Relaxed structures from a DFT study of Mo on Al's site paired with one Al vacancy in Mo3Al (Pm-3n)

They can include metastable forms and reference structures, such as a clean host or a free molecule. Learned potentials proposed many of the starting structures, and made any amorphous part.

A periodic cell (Al30Mo97), relaxed in r2SCAN:
127
Lattice="9.8923 9.8923 0 9.8923 0 9.8923 9.8923 -9.8923 0" pbc="T T T"
Mo 12.367 -6.329 0.017
Al 4.934 -4.926 0
Mo 12.367 -3.781 0.006
Mo 17.311 -1.234 0.003
Mo 2.448 -1.073 0.013
Mo 4.803 0.083 0.039
Mo 17.31 1.227 0.001
Mo 12.363 6.244 0.001
Mo 9.868 -7.379 1.237
Mo 9.896 -2.477 1.23
Mo 14.828 -2.493 1.237
Mo 4.975 -2.433 1.227
Mo 5.002 2.497 1.23
Mo 9.897 2.474 1.224
Mo 14.834 2.484 1.23
Mo 9.875 7.426 1.225
Mo 12.384 -7.549 2.334
Mo 8.65 -4.951 2.478
Mo 11.133 -4.961 2.484
Mo 13.589 -4.975 2.484
Mo 16.079 -4.962 2.479
Al 7.433 -2.466 2.472
Al 12.361 -2.483 2.46
Al 17.304 -2.479 2.471
Mo 6.224 0.025 2.468
Mo 8.665 0.001 2.454
Mo 11.142 -0.002 2.465
Mo 13.596 -0.005 2.462
Mo 16.057 -0.004 2.455
Mo 18.52 0.012 2.481
Mo 20.958 -0.042 2.491
Al 7.452 2.473 2.476
Al 12.366 2.479 2.462
Al 17.29 2.482 2.472
Mo 8.654 4.94 2.471
Mo 11.127 4.958 2.466
Mo 13.601 4.959 2.469
Mo 16.071 4.957 2.472
Al 12.361 7.414 2.462
Al 3.712 -0.096 2.585
Mo 14.854 -7.444 3.715
Mo 9.895 -2.467 3.706
Mo 14.834 -2.481 3.705
Mo 19.78 -2.471 3.711
Mo 9.899 2.468 3.7
Mo 14.835 2.475 3.699
Mo 19.78 2.476 3.71
Mo 14.851 7.43 3.713
Mo 12.362 -6.186 4.923
Mo 17.316 -6.184 4.95
Al 14.837 -4.951 4.947
Mo 12.366 -3.71 4.937
Mo 17.308 -3.712 4.943
Mo 22.25 -1.254 4.946
Mo 12.369 -1.236 4.935
Mo 17.307 -1.238 4.939
Al 9.891 0.002 4.923
Al 14.841 0 4.925
Mo 12.369 1.239 4.937
Mo 17.308 1.24 4.943
Mo 22.257 1.244 4.912
Mo 12.369 3.702 4.949
Mo 17.31 3.714 4.945
Al 9.892 4.941 4.94
Al 14.838 4.945 4.939
Mo 12.363 6.17 4.94
Mo 17.313 6.186 4.945
Al 9.891 -4.938 4.95
Mo 7.419 -1.237 4.951
Al 4.964 -0.005 4.959
Al 19.776 0 4.961
Mo 7.424 1.24 4.956
Mo 14.835 -7.423 6.19
Mo 9.897 -2.457 6.181
Mo 14.839 -2.461 6.181
Mo 19.786 -2.476 6.18
Mo 9.904 2.462 6.173
Mo 14.833 2.463 6.172
Mo 19.799 2.475 6.179
Mo 14.838 7.419 6.191
Al 17.309 -7.416 7.418
Mo 21.021 -4.961 7.401
Mo 13.602 -4.932 7.42
Mo 16.076 -4.94 7.416
Mo 18.547 -4.941 7.409
Al 12.37 -2.463 7.428
Al 17.319 -2.472 7.413
Al 22.259 -2.491 7.426
Mo 8.658 0 7.415
Mo 11.128 -0.017 7.393
Mo 13.613 -0.005 7.404
Mo 16.084 0.004 7.412
Mo 18.549 -0.002 7.424
Mo 21.029 -0.006 7.411
Mo 23.492 -0.006 7.41
Mo 25.97 -0.002 7.428
Al 12.366 2.44 7.444
Al 17.323 2.475 7.407
Al 22.261 2.477 7.411
Mo 13.605 4.934 7.4
Mo 18.546 4.949 7.415
Mo 16.078 4.953 7.408
Mo 21.023 4.962 7.423
Al 17.308 7.419 7.418
Mo 19.795 -2.483 8.649
Mo 14.87 2.504 8.643
Mo 19.792 2.48 8.649
Mo 19.761 -7.382 8.651
Mo 24.72 -2.491 8.655
Mo 14.856 -2.449 8.656
Mo 24.727 2.486 8.657
Mo 19.77 7.425 8.662
Mo 17.303 -6.172 9.887
Al 19.794 -4.93 9.886
Al 24.719 -4.944 9.886
Mo 17.304 -3.704 9.889
Mo 17.306 -1.226 9.879
Mo 22.258 -1.249 9.886
Al 19.795 -0.003 9.882
Al 24.718 -0.006 9.884
Mo 9.984 0.087 9.886
Mo 17.309 1.226 9.874
Mo 22.26 1.238 9.883
Mo 17.317 3.712 9.881
Mo 22.26 3.725 9.881
Al 19.792 4.949 9.891
Mo 17.312 6.18 9.887

A periodic cell (Al30Mo97), relaxed in r2SCAN:
127
Lattice="9.8923 9.8923 0 9.8923 0 9.8923 9.8923 -9.8923 0" pbc="T T T"
Mo 12.368 -3.704 0.009
Mo 7.412 -1.236 0.001
Mo 12.369 -1.233 0.003
Al 4.961 -0.002 0.007
Al 9.889 -0.001 0.001
Al 14.842 0.004 0.005
Mo 7.413 1.237 -0.001
Mo 12.367 1.235 0.003
Mo 12.366 3.706 -0.001
Al 9.894 4.928 -0.001
Mo 12.353 6.176 0.008
Mo 19.864 -0.006 0.106
Mo 9.859 -7.391 1.232
Mo 4.928 -2.485 1.234
Mo 9.886 -2.472 1.236
Mo 14.852 -2.463 1.234
Mo 4.931 2.49 1.244
Mo 9.891 2.468 1.236
Mo 14.845 2.472 1.234
Mo 9.877 7.396 1.237
Mo 18.685 0.012 2.448
Mo 12.286 -7.526 2.478
Mo 16.078 -4.951 2.472
Mo 8.647 -4.938 2.476
Mo 11.138 -4.944 2.475
Mo 13.599 -4.948 2.471
Al 7.398 -2.463 2.468
Al 12.371 -2.464 2.473
Al 17.317 -2.461 2.474
Mo 3.573 0.024 2.459
Mo 6.122 0.012 2.47
Mo 8.644 -0.002 2.472
Mo 11.129 0.001 2.47
Mo 13.614 -0.001 2.473
Mo 16.136 0.002 2.459
Al 7.416 2.466 2.467
Al 12.369 2.471 2.472
Al 17.297 2.465 2.474
Mo 8.657 4.938 2.475
Mo 11.132 4.94 2.475
Mo 16.07 4.945 2.471
Mo 13.594 4.957 2.472
Al 12.321 7.458 2.477
Mo 14.827 -7.405 3.698
Mo 9.884 -2.471 3.704
Mo 14.854 -2.463 3.708
Mo 19.757 -2.496 3.714
Mo 9.889 2.468 3.704
Mo 14.846 2.471 3.707
Mo 19.75 2.499 3.712
Mo 14.82 7.41 3.708
Mo 17.309 -6.181 4.942
Al 9.891 -4.941 4.949
Al 14.84 -4.939 4.946
Mo 12.367 -3.707 4.935
Mo 17.311 -3.709 4.943
Mo 7.404 -1.236 4.934
Mo 12.374 -1.232 4.943
Al 4.941 -0.002 4.933
Al 9.887 -0.001 4.935
Al 14.86 0.004 4.935
Al 19.829 -0.005 4.906
Mo 7.406 1.237 4.935
Mo 12.372 1.235 4.943
Mo 12.365 3.71 4.942
Al 9.892 4.94 4.944
Al 14.835 4.946 4.943
Mo 12.361 6.179 4.937
Mo 17.309 6.182 4.941
Mo 12.368 -6.181 4.955
Mo 17.331 -1.236 4.954
Mo 22.286 -1.242 4.968
Mo 17.33 1.237 4.957
Mo 22.273 1.234 4.968
Mo 17.304 3.712 4.951
Mo 14.822 -7.419 6.182
Mo 9.891 -2.464 6.179
Mo 14.841 -2.469 6.182
Mo 19.79 -2.465 6.184
Mo 9.89 2.463 6.176
Mo 14.84 2.473 6.179
Mo 19.798 2.464 6.187
Mo 14.839 7.421 6.18
Al 17.307 -7.417 7.407
Mo 13.602 -4.944 7.418
Mo 16.075 -4.946 7.416
Mo 18.548 -4.943 7.413
Mo 21.021 -4.937 7.409
Al 12.367 -2.478 7.413
Al 17.316 -2.472 7.418
Al 22.258 -2.472 7.424
Mo 8.66 0 7.419
Mo 11.12 -0.003 7.416
Mo 13.611 -0.005 7.41
Mo 16.081 0.001 7.419
Mo 18.556 0 7.407
Mo 21.018 -0.003 7.424
Mo 23.493 -0.004 7.426
Mo 25.964 -0.001 7.422
Al 12.367 2.477 7.399
Al 17.315 2.473 7.42
Al 22.256 2.472 7.436
Mo 16.075 4.948 7.417
Mo 18.548 4.946 7.415
Mo 21.021 4.947 7.417
Mo 13.602 4.951 7.414
Al 17.31 7.418 7.41
Mo 19.791 -7.413 8.65
Mo 14.832 2.481 8.649
Mo 14.847 -2.479 8.652
Mo 19.785 -2.471 8.654
Mo 24.734 -2.47 8.652
Mo 19.785 2.472 8.658
Mo 24.732 2.475 8.653
Mo 19.782 7.409 8.652
Mo 17.318 -6.178 9.882
Mo 22.251 -6.179 9.884
Al 19.784 -4.927 9.887
Al 24.735 -4.936 9.889
Mo 17.31 -3.708 9.891
Mo 12.4 -1.241 9.864
Mo 27.215 -1.227 9.876
Mo 12.399 1.24 9.862
Mo 27.219 1.227 9.873
Mo 17.311 3.711 9.889
Al 24.728 4.944 9.891
Mo 17.328 6.181 9.89

A periodic cell (Al30Mo97), relaxed in r2SCAN:
127
Lattice="9.8923 9.8923 0 9.8923 0 9.8923 9.8923 -9.8923 0" pbc="T T T"
Al 4.944 -4.942 0.001
Mo 12.364 -3.706 0.003
Mo 2.506 -1.254 0.035
Mo 7.427 -1.238 0
Mo 19.806 -0.019 0.049
Mo 2.486 1.229 0.013
Al 9.901 4.939 0.002
Mo 12.362 6.193 0.059
Mo 9.877 -7.434 1.232
Mo 4.897 -2.476 1.245
Mo 9.885 -2.477 1.236
Mo 14.848 -2.465 1.232
Mo 4.959 2.486 1.24
Mo 9.898 2.48 1.235
Mo 14.832 2.479 1.232
Mo 9.909 7.415 1.236
Mo 12.353 -7.477 2.481
Mo 8.649 -4.947 2.476
Mo 11.137 -4.942 2.475
Mo 13.607 -4.927 2.473
Mo 16.085 -4.944 2.472
Al 7.38 -2.472 2.467
Al 12.366 -2.455 2.469
Al 17.335 -2.469 2.478
Mo 3.756 -0.06 2.454
Al 21.047 -0.127 2.517
Mo 6.198 0.02 2.467
Mo 8.672 -0.005 2.467
Mo 11.133 0.011 2.469
Mo 13.587 0.014 2.473
Mo 16.064 0.002 2.458
Mo 18.513 0.023 2.478
Al 7.441 2.481 2.467
Al 12.363 2.519 2.469
Al 17.286 2.479 2.473
Mo 16.066 4.939 2.47
Mo 8.668 4.95 2.476
Mo 11.147 5.005 2.475
Mo 13.588 5.005 2.47
Mo 14.856 -7.407 3.701
Mo 9.882 -2.474 3.702
Mo 14.847 -2.463 3.707
Mo 19.813 -2.468 3.711
Mo 9.895 2.478 3.705
Mo 14.832 2.475 3.706
Mo 19.77 2.458 3.709
Mo 14.79 7.414 3.694
Mo 17.317 -6.178 4.947
Al 14.844 -4.938 4.948
Mo 12.367 -3.705 4.938
Mo 17.313 -3.707 4.944
Mo 22.276 -1.261 4.898
Mo 7.417 -1.239 4.934
Al 4.955 -0.005 4.94
Al 9.893 0.002 4.932
Al 14.843 0.006 4.944
Al 19.78 -0.007 4.94
Mo 7.416 1.239 4.937
Mo 12.367 1.242 4.945
Mo 22.265 1.228 4.932
Al 9.899 4.949 4.941
Al 14.835 4.949 4.939
Al 19.784 4.944 4.946
Mo 12.369 6.192 4.886
Mo 17.312 6.18 4.941
Mo 12.373 -6.18 4.954
Mo 12.37 -1.234 4.952
Mo 17.309 -1.235 4.958
Mo 17.309 1.24 4.955
Mo 12.364 3.719 4.951
Mo 17.303 3.711 4.951
Mo 14.822 -7.42 6.18
Mo 9.895 -2.465 6.179
Mo 14.833 -2.47 6.185
Mo 19.774 -2.469 6.186
Mo 9.894 2.466 6.18
Mo 14.834 2.478 6.181
Mo 19.79 2.464 6.189
Mo 14.844 7.419 6.172
Al 17.305 -7.418 7.407
Mo 13.601 -4.941 7.42
Mo 16.075 -4.947 7.419
Mo 18.548 -4.943 7.41
Mo 21.022 -4.94 7.41
Al 12.366 -2.481 7.449
Al 17.311 -2.474 7.42
Al 22.254 -2.477 7.383
Mo 8.652 -0.003 7.401
Mo 11.12 -0.007 7.416
Mo 13.604 -0.009 7.427
Mo 16.076 0 7.423
Mo 18.548 -0.001 7.412
Mo 21.017 -0.007 7.406
Mo 23.487 -0.007 7.408
Mo 25.961 -0.002 7.42
Al 12.366 2.471 7.412
Al 17.31 2.473 7.421
Al 22.253 2.469 7.424
Mo 16.073 4.947 7.414
Mo 18.547 4.943 7.415
Mo 21.022 4.945 7.414
Mo 13.6 4.95 7.412
Al 17.307 7.414 7.408
Mo 24.723 -2.474 8.646
Mo 24.724 2.483 8.65
Mo 19.785 -7.424 8.652
Mo 14.852 -2.478 8.658
Mo 19.789 -2.476 8.655
Mo 14.832 2.48 8.653
Mo 19.786 2.479 8.656
Mo 19.773 7.409 8.657
Mo 17.315 -6.181 9.882
Mo 22.258 -6.184 9.891
Al 19.784 -4.943 9.889
Mo 17.315 -3.71 9.889
Mo 22.256 -1.235 9.881
Mo 27.186 -1.23 9.875
Al 14.867 -0.001 9.887
Al 19.79 0.003 9.884
Al 24.71 0.007 9.884
Mo 17.318 1.239 9.89
Mo 22.254 1.242 9.89
Mo 27.189 1.233 9.874
Mo 17.319 3.714 9.884
Mo 22.256 3.719 9.88
Al 14.845 4.956 9.887
Mo 17.329 6.183 9.891

A periodic cell (Al30Mo97), relaxed in r2SCAN:
127
Lattice="9.8923 9.8923 0 9.8923 0 9.8923 9.8923 -9.8923 0" pbc="T T T"
Mo 12.368 -3.695 0.009
Mo 12.37 -1.22 0.001
Al 9.9 -0.002 0.002
Al 14.849 0.001 0.006
Mo 12.369 1.234 0.004
Mo 12.365 3.694 -0.001
Al 9.888 4.931 0
Al 14.844 4.926 0.001
Mo 12.365 6.161 0.004
Mo 10.016 -9.878 0.127
Mo 9.88 -7.363 1.237
Mo 4.936 -2.492 1.229
Mo 9.897 -2.474 1.244
Mo 14.847 -2.466 1.236
Mo 4.89 2.506 1.246
Mo 9.88 2.469 1.236
Mo 14.855 2.467 1.231
Mo 9.87 7.397 1.236
Mo 12.283 -7.544 2.45
Mo 18.701 0.011 2.447
Mo 8.65 -4.941 2.479
Mo 11.139 -4.94 2.488
Mo 13.594 -4.945 2.485
Mo 16.074 -4.948 2.477
Al 7.404 -2.466 2.47
Al 12.374 -2.46 2.475
Al 17.314 -2.46 2.471
Mo 3.556 0.004 2.478
Mo 6.093 0.008 2.464
Mo 8.636 0 2.463
Mo 11.128 0 2.472
Mo 13.617 0.001 2.474
Mo 16.149 0.003 2.457
Al 7.399 2.466 2.467
Al 12.37 2.465 2.471
Al 17.309 2.46 2.471
Mo 8.651 4.933 2.472
Mo 11.13 4.933 2.469
Mo 16.077 4.938 2.475
Mo 13.597 4.951 2.468
Al 12.314 7.44 2.469
Mo 14.805 -7.409 3.705
Mo 9.886 -2.468 3.708
Mo 14.855 -2.461 3.706
Mo 19.754 -2.502 3.712
Mo 9.883 2.467 3.699
Mo 14.852 2.468 3.7
Mo 19.753 2.506 3.719
Mo 14.82 7.42 3.708
Mo 17.307 -6.184 4.941
Mo 12.367 -3.705 4.938
Mo 17.311 -3.71 4.941
Mo 7.408 -1.236 4.937
Mo 12.369 -1.23 4.946
Mo 17.337 -1.238 4.948
Al 9.887 0.001 4.941
Al 14.86 0.005 4.917
Al 19.824 -0.006 4.913
Al 24.723 0.001 4.946
Mo 7.41 1.236 4.939
Mo 12.368 1.237 4.946
Mo 12.365 3.712 4.937
Mo 17.305 3.711 4.949
Al 9.891 4.941 4.937
Al 14.836 4.948 4.938
Mo 12.361 6.183 4.929
Mo 17.311 6.184 4.941
Mo 12.363 -6.175 4.959
Al 9.891 -4.937 4.955
Al 14.838 -4.937 4.95
Mo 22.28 -1.244 4.958
Mo 17.333 1.239 4.953
Mo 22.26 1.238 4.963
Mo 14.825 -7.42 6.182
Mo 9.89 -2.461 6.183
Mo 14.844 -2.459 6.178
Mo 19.789 -2.465 6.181
Mo 9.894 2.469 6.167
Mo 14.837 2.468 6.167
Mo 19.796 2.465 6.188
Mo 14.84 7.424 6.179
Al 17.315 -7.422 7.411
Mo 16.082 -4.952 7.412
Mo 13.606 -4.947 7.424
Mo 18.549 -4.942 7.406
Mo 21.02 -4.933 7.399
Al 12.365 -2.486 7.412
Al 17.323 -2.478 7.414
Al 22.26 -2.469 7.418
Mo 8.658 -0.004 7.434
Mo 11.116 -0.005 7.441
Mo 13.621 -0.017 7.409
Mo 16.087 -0.009 7.394
Mo 18.557 -0.001 7.416
Mo 21.022 -0.001 7.421
Mo 23.497 0 7.421
Mo 25.971 -0.002 7.426
Al 12.367 2.497 7.394
Al 17.311 2.473 7.418
Al 22.258 2.473 7.436
Mo 18.544 4.945 7.415
Mo 21.02 4.946 7.423
Mo 13.602 4.955 7.402
Mo 16.075 4.952 7.408
Al 17.307 7.418 7.413
Mo 19.81 -7.403 8.643
Mo 14.819 2.488 8.649
Mo 14.856 -2.502 8.65
Mo 19.796 -2.474 8.651
Mo 24.728 -2.467 8.651
Mo 19.781 2.476 8.658
Mo 24.74 2.47 8.653
Mo 19.776 7.41 8.653
Al 12.408 1.256 9.791
Mo 17.329 -6.184 9.88
Mo 22.249 -6.127 9.887
Al 19.785 -4.916 9.882
Al 24.73 -4.92 9.886
Mo 17.309 -3.713 9.889
Mo 12.408 -1.281 9.855
Mo 17.32 -1.242 9.889
Mo 27.222 -1.231 9.878
Mo 14.821 0.022 9.891
Mo 17.306 1.227 9.891
Mo 27.236 1.224 9.876
Mo 17.295 3.71 9.886
Mo 17.321 6.184 9.89
